Relaxed crystal structures

CuMgInTe3 (C222), relaxed in r2SCAN+rVV10:
{"group": "C222", "cell": {"a": 6.274, "b": 18.905, "c": 6.27}, "sites": [["Mg", "2a", 0, 0, 0], ["Mg", "2c", 0.5, 0, 0.5], ["Cu", "4g", 0, 0.67, 0], ["In", "4h", 0, 0.169, 0.5], ["Te", "8l", 0.2661, 0.088, 0.2343], ["Te", "4k", 0.25, 0.25, 0.782]]}

MgGeAs2 (I-42d), relaxed in HSEsol:
{"group": "I-42d", "cell": {"a": 5.935, "c": 10.97}, "sites": [["Mg", "4a", 0, 0, 0], ["Ge", "4b", 0, 0, 0.5], ["As", "8d", 0.2767, 0.25, 0.125]]}
